Relaxed structures from a DFT study of HBr adsorbed on θ-TaN(0001), with a full layer of NH in the places of the next N

They can include metastable forms and reference structures, such as a clean host or a free molecule. Learned potentials proposed many of the starting structures, and made any amorphous part.

A slab (BrH13N48Ta48), relaxed in r2SCAN+rVV10 with the first 36 atoms held:
110
Lattice="10.1499 0 0 -5.0749 8.79 0 0 0 28" pbc="T T F"
Ta 0 0 5
Ta 5.075 0 5
Ta 2.537 1.465 5
Ta 7.612 1.465 5
Ta 0 2.93 5
Ta 5.075 2.93 5
Ta -2.537 4.395 5
Ta 2.537 4.395 5
Ta 0 5.86 5
Ta 5.075 5.86 5
Ta -2.537 7.325 5
Ta 2.537 7.325 5
N 3.383 0 6.44
N 8.458 0 6.44
N 0.846 1.465 6.44
N 5.921 1.465 6.44
N -1.692 2.93 6.44
N 3.383 2.93 6.44
N 0.846 4.395 6.44
N 5.921 4.395 6.44
N -1.692 5.86 6.44
N 3.383 5.86 6.44
N -4.229 7.325 6.44
N 0.846 7.325 6.44
Ta 0 0 7.88
Ta 5.075 0 7.88
Ta 2.537 1.465 7.88
Ta 7.612 1.465 7.88
Ta 0 2.93 7.88
Ta 5.075 2.93 7.88
Ta -2.537 4.395 7.88
Ta 2.537 4.395 7.88
Ta 0 5.86 7.88
Ta 5.075 5.86 7.88
Ta -2.537 7.325 7.88
Ta 2.537 7.325 7.88
N 3.383 -0.001 9.313
N 8.459 -0.001 9.313
N 0.846 1.464 9.313
N 5.921 1.465 9.312
N -1.692 2.93 9.312
N 3.382 2.929 9.313
N 0.845 4.395 9.312
N 5.92 4.394 9.312
N -1.692 5.86 9.313
N 3.382 5.859 9.312
N -4.229 7.325 9.313
N 0.846 7.324 9.312
Ta 2.536 1.462 10.773
Ta 7.613 1.464 10.77
Ta -0.001 2.929 10.768
Ta 5.073 2.927 10.77
Ta 2.536 4.392 10.77
Ta 7.611 4.395 10.77
Ta -0.002 5.86 10.77
Ta 5.074 5.858 10.768
Ta -2.539 7.325 10.772
Ta 2.538 7.324 10.77
Ta -5.074 8.789 10.772
Ta -0.001 8.789 10.768
N 0.844 1.466 12.177
N 5.923 1.464 12.173
N 3.381 2.926 12.177
N 8.456 2.931 12.173
N 0.844 4.397 12.173
N 5.919 4.391 12.173
N -1.694 5.862 12.177
N 3.381 5.857 12.173
N 0.848 7.324 12.173
N 5.919 7.322 12.177
N -1.69 8.789 12.177
N 3.386 8.789 12.177
Ta 2.534 1.459 13.648
Ta 7.617 1.463 13.638
Ta -0.005 2.934 13.627
Ta 5.071 2.923 13.638
Ta 2.533 4.389 13.638
Ta 7.608 4.397 13.638
Ta -0.004 5.863 13.638
Ta 5.071 5.852 13.628
Ta -2.541 7.327 13.648
Ta 2.541 7.323 13.638
Ta -5.071 8.788 13.647
Ta 0.005 8.788 13.627
N 3.399 0.001 14.877
N 8.458 0.001 14.875
N 0.838 1.479 14.877
N 5.924 1.464 14.868
N -1.691 2.934 14.868
N 3.384 2.932 14.876
N 0.844 4.397 14.868
N 5.919 4.394 14.868
N -1.691 5.86 14.876
N 3.384 5.858 14.868
N 0.848 7.328 14.868
N 5.913 7.312 14.876
H 3.569 0.004 15.875
H 8.458 0.005 15.887
H 5.931 1.469 15.88
H 0.757 1.626 15.875
H -1.688 2.943 15.88
H 3.39 2.941 15.888
H 0.844 4.406 15.88
H 5.92 4.399 15.88
H -1.686 5.862 15.888
H 3.387 5.862 15.88
H 5.84 7.186 15.877
H 0.855 7.334 15.88
H 1.711 0.03 16.54
Br 1.7 0.013 17.984

A slab (BrH13N48Ta48), relaxed in r2SCAN+rVV10 with the first 36 atoms held:
110
Lattice="10.1499 0 0 -5.0749 8.79 0 0 0 28" pbc="T T F"
Ta 0 0 5
Ta 5.075 0 5
Ta 2.537 1.465 5
Ta 7.612 1.465 5
Ta 0 2.93 5
Ta 5.075 2.93 5
Ta -2.537 4.395 5
Ta 2.537 4.395 5
Ta 0 5.86 5
Ta 5.075 5.86 5
Ta -2.537 7.325 5
Ta 2.537 7.325 5
N 3.383 0 6.44
N 8.458 0 6.44
N 0.846 1.465 6.44
N 5.921 1.465 6.44
N -1.692 2.93 6.44
N 3.383 2.93 6.44
N 0.846 4.395 6.44
N 5.921 4.395 6.44
N -1.692 5.86 6.44
N 3.383 5.86 6.44
N -4.229 7.325 6.44
N 0.846 7.325 6.44
Ta 0 0 7.88
Ta 5.075 0 7.88
Ta 2.537 1.465 7.88
Ta 7.612 1.465 7.88
Ta 0 2.93 7.88
Ta 5.075 2.93 7.88
Ta -2.537 4.395 7.88
Ta 2.537 4.395 7.88
Ta 0 5.86 7.88
Ta 5.075 5.86 7.88
Ta -2.537 7.325 7.88
Ta 2.537 7.325 7.88
N 8.458 0 9.312
N 0.845 1.464 9.312
N 5.92 1.465 9.313
N -1.692 2.929 9.312
N 3.383 2.93 9.313
N 0.846 4.394 9.313
N 5.92 4.394 9.313
N -1.691 5.86 9.312
N 3.383 5.859 9.313
N 0.845 7.325 9.312
N 5.92 7.324 9.313
N -1.692 8.789 9.312
Ta 5.073 0 10.77
Ta 2.536 1.463 10.769
Ta 7.611 1.465 10.77
Ta 0 2.928 10.77
Ta 5.073 2.93 10.773
Ta 2.538 4.394 10.773
Ta 7.612 4.394 10.768
Ta 0 5.859 10.77
Ta 5.073 5.857 10.772
Ta -2.539 7.322 10.77
Ta 2.536 7.324 10.768
Ta 5.073 8.787 10.77
N 8.456 0.002 12.173
N 0.843 1.462 12.173
N 5.918 1.467 12.177
N -1.689 2.928 12.173
N 3.382 2.927 12.178
N 0.849 4.394 12.177
N 5.923 4.394 12.177
N -1.689 5.859 12.173
N 3.381 5.861 12.177
N 0.843 7.326 12.173
N 5.918 7.321 12.177
N -1.693 8.786 12.173
Ta 5.071 0.002 13.638
Ta 2.533 1.458 13.627
Ta 7.609 1.468 13.638
Ta 0.004 2.928 13.638
Ta 5.072 2.933 13.648
Ta -2.532 4.393 13.628
Ta 2.541 4.394 13.648
Ta 0.004 5.858 13.638
Ta 5.071 5.854 13.648
Ta -2.541 7.318 13.638
Ta 2.532 7.329 13.628
Ta 5.071 8.784 13.638
N 3.381 -0.001 14.868
N 8.456 0.002 14.868
N 0.846 1.463 14.868
N 5.922 1.465 14.876
N -1.689 2.932 14.868
N 3.376 2.917 14.878
N 0.845 4.396 14.876
N 5.937 4.396 14.877
N -1.689 5.859 14.868
N 3.376 5.875 14.877
N -4.228 7.327 14.875
N 0.846 7.329 14.868
H 3.381 0.002 15.88
H 8.457 0.01 15.88
H 0.848 1.464 15.88
H 5.926 1.467 15.888
H 3.295 2.777 15.876
H -1.682 2.939 15.88
H 0.844 4.401 15.888
H 6.099 4.405 15.875
H -1.683 5.864 15.88
H 3.302 6.021 15.875
H -4.223 7.335 15.887
H 0.848 7.338 15.88
H 4.221 4.385 16.529
Br 4.23 4.398 17.975

A slab (BrH13N48Ta48), relaxed in r2SCAN+rVV10 with the first 36 atoms held:
110
Lattice="10.1499 0 0 -5.0749 8.79 0 0 0 28" pbc="T T F"
Ta 0 0 5
Ta 5.075 0 5
Ta 2.537 1.465 5
Ta 7.612 1.465 5
Ta 0 2.93 5
Ta 5.075 2.93 5
Ta -2.537 4.395 5
Ta 2.537 4.395 5
Ta 0 5.86 5
Ta 5.075 5.86 5
Ta -2.537 7.325 5
Ta 2.537 7.325 5
N 3.383 0 6.44
N 8.458 0 6.44
N 0.846 1.465 6.44
N 5.921 1.465 6.44
N -1.692 2.93 6.44
N 3.383 2.93 6.44
N 0.846 4.395 6.44
N 5.921 4.395 6.44
N -1.692 5.86 6.44
N 3.383 5.86 6.44
N -4.229 7.325 6.44
N 0.846 7.325 6.44
Ta 0 0 7.88
Ta 5.075 0 7.88
Ta 2.537 1.465 7.88
Ta 7.612 1.465 7.88
Ta 0 2.93 7.88
Ta 5.075 2.93 7.88
Ta -2.537 4.395 7.88
Ta 2.537 4.395 7.88
Ta 0 5.86 7.88
Ta 5.075 5.86 7.88
Ta -2.537 7.325 7.88
Ta 2.537 7.325 7.88
N 3.384 0 9.313
N 8.459 0 9.314
N 0.846 1.463 9.314
N 5.92 1.465 9.314
N 3.384 2.929 9.314
N 8.457 2.929 9.312
N 0.846 4.393 9.312
N 5.919 4.395 9.314
N -1.693 5.859 9.312
N 3.383 5.86 9.313
N 0.846 7.326 9.313
N 5.919 7.325 9.314
Ta -0.001 0 10.771
Ta 2.539 1.464 10.773
Ta 7.612 1.465 10.769
Ta -0.001 2.927 10.768
Ta 5.075 2.929 10.771
Ta 2.539 4.393 10.769
Ta 7.61 4.393 10.768
Ta -0.002 5.857 10.764
Ta 5.073 5.861 10.773
Ta -2.54 7.325 10.769
Ta 2.536 7.324 10.77
Ta 0 8.788 10.77
N 8.453 0.005 12.18
N 0.847 1.467 12.18
N 5.927 1.463 12.18
N -1.691 2.931 12.175
N 3.388 2.929 12.177
N 0.843 4.388 12.167
N 5.922 4.398 12.18
N -1.696 5.855 12.168
N 3.378 5.86 12.177
N 0.842 7.318 12.171
N 5.918 7.328 12.177
N -1.689 8.785 12.177
Ta 10.143 0.009 13.646
Ta 2.545 1.46 13.645
Ta 7.609 1.458 13.635
Ta 0.005 2.916 13.635
Ta 5.086 2.929 13.647
Ta 2.537 4.386 13.639
Ta 7.598 4.393 13.635
Ta -0.01 5.843 13.624
Ta 5.067 5.864 13.645
Ta -2.545 7.32 13.639
Ta 2.531 7.333 13.642
Ta 0.01 8.788 13.641
N 0.852 4.4 14.841
N -1.691 5.869 14.841
N 8.458 0.001 14.881
N 0.857 1.463 14.873
N 5.922 1.466 14.882
N 3.383 2.929 14.87
N 5.914 4.404 14.873
N 3.375 5.864 14.867
N -4.23 7.324 14.87
N 0.84 7.316 14.861
N -1.684 8.785 14.868
N -1.632 3.035 15.059
H 8.069 2.276 15.602
H 5.867 1.438 15.892
H 0.841 1.522 15.884
H 3.357 2.961 15.881
H -1.299 3.601 15.896
H 5.973 4.42 15.885
H 0.745 4.45 15.863
H -1.594 5.8 15.863
H 3.349 5.844 15.88
H 0.791 7.231 15.871
H -4.189 7.317 15.881
H 3.388 8.732 15.892
H -1.688 8.752 15.88
Br -0.738 4.575 17.718

A slab (BrH13N48Ta48), relaxed in rev-vdW-DF2 with the first 36 atoms held:
110
Lattice="10.1844 0 0 -5.0922 8.8199 0 0 0 28.0952" pbc="T T F"
Ta 0 0 5.017
Ta 5.092 0 5.017
Ta 2.546 1.47 5.017
Ta 7.638 1.47 5.017
Ta 0 2.94 5.017
Ta 5.092 2.94 5.017
Ta -2.546 4.41 5.017
Ta 2.546 4.41 5.017
Ta 0 5.88 5.017
Ta 5.092 5.88 5.017
Ta -2.546 7.35 5.017
Ta 2.546 7.35 5.017
N 3.394 0 6.462
N 8.487 0 6.462
N 0.849 1.47 6.462
N 5.941 1.47 6.462
N -1.698 2.94 6.462
N 3.395 2.94 6.462
N 0.849 4.41 6.462
N 5.941 4.41 6.462
N -1.698 5.88 6.462
N 3.394 5.88 6.462
N -4.243 7.35 6.462
N 0.849 7.35 6.462
Ta 0 0 7.907
Ta 5.092 0 7.907
Ta 2.546 1.47 7.907
Ta 7.638 1.47 7.907
Ta 0 2.94 7.907
Ta 5.092 2.94 7.907
Ta -2.546 4.41 7.907
Ta 2.546 4.41 7.907
Ta 0 5.88 7.907
Ta 5.092 5.88 7.907
Ta -2.546 7.35 7.907
Ta 2.546 7.35 7.907
N 3.396 0 9.345
N 8.487 0 9.344
N 0.849 1.47 9.344
N 5.94 1.469 9.345
N -1.698 2.939 9.344
N 3.394 2.94 9.344
N 0.848 4.41 9.344
N 5.941 4.41 9.344
N -1.698 5.88 9.344
N 3.394 5.88 9.344
N -4.243 7.349 9.344
N 0.848 7.351 9.345
Ta 2.547 1.469 10.806
Ta 7.637 1.468 10.806
Ta -0.001 2.939 10.805
Ta 5.091 2.937 10.806
Ta 2.545 4.41 10.805
Ta 7.637 4.408 10.805
Ta -0.001 5.881 10.806
Ta 5.092 5.879 10.805
Ta -2.545 7.349 10.806
Ta 2.544 7.351 10.806
Ta -5.091 8.819 10.805
Ta -0.001 8.819 10.813
N 3.397 0 12.222
N 8.49 0 12.213
N 0.85 1.47 12.213
N 5.939 1.468 12.221
N 3.393 2.943 12.213
N 8.487 2.939 12.213
N 0.847 4.41 12.213
N 5.94 4.409 12.213
N -1.7 5.877 12.213
N 3.394 5.881 12.213
N -4.242 7.349 12.213
N 0.847 7.352 12.222
Ta 5.092 -0.001 13.718
Ta 2.549 1.473 13.677
Ta 7.639 1.463 13.677
Ta -0.001 2.938 13.68
Ta 5.086 2.938 13.677
Ta 2.542 4.415 13.681
Ta 7.634 4.403 13.681
Ta -0.006 5.88 13.677
Ta 5.091 5.879 13.68
Ta -2.543 7.344 13.677
Ta 2.546 7.354 13.677
Ta -5.086 8.819 13.681
N 3.368 0 14.931
N 8.495 0.001 14.917
N 0.851 1.472 14.919
N 5.956 1.496 14.932
N -1.697 2.94 14.919
N 3.391 2.947 14.917
N 0.848 4.412 14.919
N 5.94 4.411 14.919
N -1.7 5.874 14.917
N 3.395 5.883 14.919
N 0.862 7.327 14.931
N -4.242 7.351 14.919
H 3.209 0.004 15.939
H 8.492 0.006 15.939
H 0.849 1.48 15.941
H 6.041 1.645 15.938
H -1.688 2.946 15.941
H 3.397 2.947 15.939
H 0.85 4.412 15.941
H 5.942 4.421 15.941
H -1.695 5.884 15.939
H 3.403 5.885 15.941
H 0.946 7.19 15.939
H -4.243 7.351 15.941
H 5.101 0.012 16.475
Br 5.095 0.007 17.959

A slab (BrH13N48Ta48), relaxed in vdW-DF2 with the first 36 atoms held:
110
Lattice="10.427 0 0 -5.2135 9.03 0 0 0 28.7644" pbc="T T F"
Ta 0 0 5.137
Ta 5.214 0 5.137
Ta 2.606 1.505 5.137
Ta 7.82 1.505 5.137
Ta 0 3.01 5.137
Ta 5.214 3.01 5.137
Ta -2.606 4.515 5.137
Ta 2.606 4.515 5.137
Ta 0 6.02 5.137
Ta 5.213 6.02 5.137
Ta -2.606 7.525 5.137
Ta 2.606 7.525 5.137
N 3.475 0 6.616
N 8.689 0 6.616
N 0.869 1.505 6.616
N 6.083 1.505 6.616
N -1.738 3.01 6.616
N 3.475 3.01 6.616
N 0.869 4.515 6.616
N 6.083 4.515 6.616
N -1.738 6.02 6.616
N 3.475 6.02 6.616
N -4.345 7.525 6.616
N 0.869 7.525 6.616
Ta 0 0 8.095
Ta 5.214 0 8.095
Ta 2.606 1.505 8.095
Ta 7.82 1.505 8.095
Ta 0 3.01 8.095
Ta 5.214 3.01 8.095
Ta -2.606 4.515 8.095
Ta 2.606 4.515 8.095
Ta 0 6.02 8.095
Ta 5.213 6.02 8.095
Ta -2.606 7.525 8.095
Ta 2.606 7.525 8.095
N 3.477 0 9.567
N 8.689 0 9.566
N 0.869 1.505 9.566
N 6.082 1.504 9.567
N -1.738 3.009 9.566
N 3.475 3.01 9.566
N 0.869 4.515 9.566
N 6.082 4.514 9.566
N -1.739 6.02 9.566
N 3.475 6.02 9.566
N -4.344 7.524 9.566
N 0.868 7.525 9.567
Ta 2.607 1.504 11.065
Ta 7.819 1.503 11.065
Ta -0.001 3.009 11.064
Ta 5.212 3.008 11.065
Ta 2.606 4.515 11.064
Ta 7.819 4.513 11.064
Ta -0.001 6.02 11.065
Ta 5.213 6.019 11.064
Ta -2.606 7.524 11.065
Ta 2.605 7.525 11.065
Ta -5.213 9.029 11.064
Ta -0.001 9.029 11.07
N 3.477 0 12.511
N 0.869 1.504 12.505
N 6.081 1.504 12.511
N 3.474 3.012 12.505
N 8.689 3.009 12.505
N 0.868 4.515 12.505
N 6.081 4.514 12.505
N -1.74 6.017 12.505
N 3.475 6.02 12.505
N -4.344 7.524 12.505
N 0.868 7.525 12.511
N 3.478 9.029 12.505
Ta 2.609 1.507 14.007
Ta 7.82 1.498 14.007
Ta -0.001 3.008 14.009
Ta 5.208 3.007 14.007
Ta 2.603 4.518 14.01
Ta 7.817 4.509 14.01
Ta -0.005 6.02 14.007
Ta 5.213 6.018 14.009
Ta -2.603 7.521 14.007
Ta 2.607 7.528 14.007
Ta -5.209 9.029 14.01
Ta -0.001 9.029 14.036
N 3.455 0.001 15.268
N 8.695 0.001 15.257
N 0.87 1.506 15.258
N 6.093 1.523 15.269
N -1.738 3.01 15.258
N 3.473 3.016 15.257
N 0.869 4.516 15.258
N 6.082 4.515 15.258
N -1.74 6.015 15.257
N 3.476 6.022 15.258
N -4.344 7.526 15.258
N 0.88 7.508 15.268
H 3.337 0.01 16.277
H 8.696 0.003 16.274
H 0.869 1.512 16.275
H 6.158 1.637 16.276
H -1.732 3.015 16.275
H 3.475 3.017 16.274
H 0.871 4.516 16.275
H 6.083 4.522 16.275
H -1.738 6.019 16.274
H 3.481 6.023 16.275
H 0.947 7.41 16.277
H -4.346 7.527 16.275
H 5.223 0.013 17.156
Br 5.218 0.011 18.611

A slab (BrH13N48Ta48), relaxed in rev-vdW-DF2 with the first 36 atoms held:
110
Lattice="10.1844 0 0 -5.0922 8.8199 0 0 0 28.0952" pbc="T T F"
Ta 0 0 5.017
Ta 5.092 0 5.017
Ta 2.546 1.47 5.017
Ta 7.638 1.47 5.017
Ta 0 2.94 5.017
Ta 5.092 2.94 5.017
Ta -2.546 4.41 5.017
Ta 2.546 4.41 5.017
Ta 0 5.88 5.017
Ta 5.092 5.88 5.017
Ta -2.546 7.35 5.017
Ta 2.546 7.35 5.017
N 3.394 0 6.462
N 8.487 0 6.462
N 0.849 1.47 6.462
N 5.941 1.47 6.462
N -1.698 2.94 6.462
N 3.395 2.94 6.462
N 0.849 4.41 6.462
N 5.941 4.41 6.462
N -1.698 5.88 6.462
N 3.394 5.88 6.462
N -4.243 7.35 6.462
N 0.849 7.35 6.462
Ta 0 0 7.907
Ta 5.092 0 7.907
Ta 2.546 1.47 7.907
Ta 7.638 1.47 7.907
Ta 0 2.94 7.907
Ta 5.092 2.94 7.907
Ta -2.546 4.41 7.907
Ta 2.546 4.41 7.907
Ta 0 5.88 7.907
Ta 5.092 5.88 7.907
Ta -2.546 7.35 7.907
Ta 2.546 7.35 7.907
N 3.395 0 9.345
N 8.488 0 9.346
N 0.849 1.469 9.345
N 5.941 1.471 9.346
N 3.395 2.939 9.346
N 8.486 2.939 9.344
N 0.849 4.409 9.343
N 5.939 4.41 9.345
N -1.699 5.88 9.343
N 3.395 5.88 9.345
N 0.849 7.351 9.345
N 5.94 7.35 9.346
Ta -0.001 0.001 10.807
Ta 2.548 1.469 10.809
Ta 7.639 1.471 10.806
Ta 0 2.938 10.804
Ta 5.093 2.94 10.807
Ta 2.547 4.408 10.806
Ta 7.636 4.408 10.804
Ta -0.001 5.878 10.8
Ta 5.091 5.881 10.809
Ta 2.545 7.349 10.807
Ta -2.548 7.35 10.806
Ta 0 8.818 10.807
N 8.482 0.006 12.221
N 0.85 1.473 12.221
N 5.948 1.468 12.221
N -1.696 2.942 12.216
N 3.4 2.94 12.217
N 0.847 4.404 12.208
N 5.943 4.413 12.221
N -1.702 5.875 12.208
N 3.39 5.881 12.217
N 0.846 7.345 12.211
N -4.246 7.354 12.217
N -1.694 8.816 12.217
Ta -0.005 0.008 13.69
Ta 2.552 1.467 13.689
Ta 7.634 1.463 13.679
Ta 0.006 2.928 13.679
Ta 5.102 2.94 13.69
Ta 2.545 4.404 13.684
Ta 7.625 4.409 13.679
Ta -0.008 5.866 13.667
Ta 5.087 5.884 13.689
Ta -2.551 7.346 13.684
Ta 2.54 7.356 13.685
Ta 0.009 8.818 13.686
N 8.487 0.001 14.932
N 0.859 1.469 14.924
N 5.942 1.471 14.933
N 3.395 2.94 14.921
N 0.854 4.414 14.894
N 5.935 4.418 14.924
N -1.697 5.887 14.893
N 3.388 5.884 14.919
N 0.844 7.342 14.913
N -4.244 7.35 14.921
N -1.69 8.817 14.919
N -1.635 3.048 15.107
H 8.098 2.269 15.644
H 0.844 1.524 15.945
H 3.371 2.968 15.943
H 5.99 4.432 15.945
H 0.747 4.458 15.926
H -1.605 5.816 15.925
H 3.365 5.866 15.941
H -4.208 7.344 15.943
H 0.799 7.264 15.933
H -1.695 8.788 15.941
H 5.889 1.444 15.953
H -1.309 3.609 15.965
H 3.398 8.763 15.953
Br -0.747 4.582 17.783

A slab (BrH13N48Ta48), relaxed in vdW-DF2 with the first 36 atoms held:
110
Lattice="10.427 0 0 -5.2135 9.03 0 0 0 28.7644" pbc="T T F"
Ta 0 0 5.137
Ta 5.214 0 5.137
Ta 2.606 1.505 5.137
Ta 7.82 1.505 5.137
Ta 0 3.01 5.137
Ta 5.214 3.01 5.137
Ta -2.606 4.515 5.137
Ta 2.606 4.515 5.137
Ta 0 6.02 5.137
Ta 5.213 6.02 5.137
Ta -2.606 7.525 5.137
Ta 2.606 7.525 5.137
N 3.475 0 6.616
N 8.689 0 6.616
N 0.869 1.505 6.616
N 6.083 1.505 6.616
N -1.738 3.01 6.616
N 3.475 3.01 6.616
N 0.869 4.515 6.616
N 6.083 4.515 6.616
N -1.738 6.02 6.616
N 3.475 6.02 6.616
N -4.345 7.525 6.616
N 0.869 7.525 6.616
Ta 0 0 8.095
Ta 5.214 0 8.095
Ta 2.606 1.505 8.095
Ta 7.82 1.505 8.095
Ta 0 3.01 8.095
Ta 5.214 3.01 8.095
Ta -2.606 4.515 8.095
Ta 2.606 4.515 8.095
Ta 0 6.02 8.095
Ta 5.213 6.02 8.095
Ta -2.606 7.525 8.095
Ta 2.606 7.525 8.095
N 3.476 0 9.566
N 8.689 0 9.567
N 0.869 1.504 9.567
N 6.082 1.505 9.567
N 3.476 3.009 9.567
N 8.688 3.009 9.565
N 0.869 4.513 9.565
N 6.081 4.514 9.567
N -1.739 6.019 9.565
N 3.475 6.02 9.566
N 0.869 7.526 9.566
N 6.081 7.525 9.567
Ta 0 0.001 11.066
Ta 2.609 1.505 11.068
Ta 7.821 1.506 11.064
Ta -0.001 3.008 11.064
Ta 5.215 3.01 11.066
Ta 2.608 4.513 11.064
Ta 7.819 4.513 11.064
Ta -0.002 6.017 11.057
Ta 5.212 6.021 11.068
Ta -2.609 7.525 11.064
Ta 2.605 7.524 11.065
Ta 0 9.028 11.065
N 8.683 0.004 12.511
N 0.87 1.508 12.514
N 6.089 1.502 12.511
N -1.737 3.012 12.507
N 3.481 3.009 12.508
N 0.867 4.508 12.498
N 6.085 4.517 12.514
N -1.743 6.015 12.498
N 3.471 6.02 12.508
N 0.865 7.518 12.501
N 6.079 7.529 12.508
N -1.735 9.026 12.508
Ta 10.418 0.012 14.02
Ta 2.614 1.504 14.018
Ta 7.812 1.49 14.002
Ta 0.004 2.996 14.014
Ta 5.229 3.008 14.02
Ta 2.607 4.506 14.011
Ta 7.807 4.512 14.014
Ta -0.01 6.002 13.992
Ta 5.209 6.026 14.018
Ta -2.614 7.521 14.011
Ta 2.599 7.532 14.013
Ta 0.01 9.027 14.013
N 0.88 4.522 15.226
N -1.737 6.033 15.227
N 0.862 7.512 15.247
N 8.687 0 15.27
N 0.882 1.502 15.263
N 6.084 1.503 15.27
N 3.478 3.01 15.258
N 6.074 4.525 15.263
N 3.468 6.022 15.255
N -4.346 7.527 15.258
N -1.732 9.025 15.255
N -1.662 3.144 15.503
H 8.321 2.383 16.044
H 0.872 1.54 16.28
H 6.04 1.476 16.286
H 3.456 3.035 16.274
H -1.325 3.718 16.316
H 6.111 4.535 16.281
H 0.804 4.577 16.252
H -1.651 5.995 16.252
H 3.445 6.005 16.272
H 0.818 7.437 16.262
H -4.314 7.521 16.275
H -1.735 8.996 16.272
H 3.472 8.979 16.286
Br -0.677 4.829 18.226
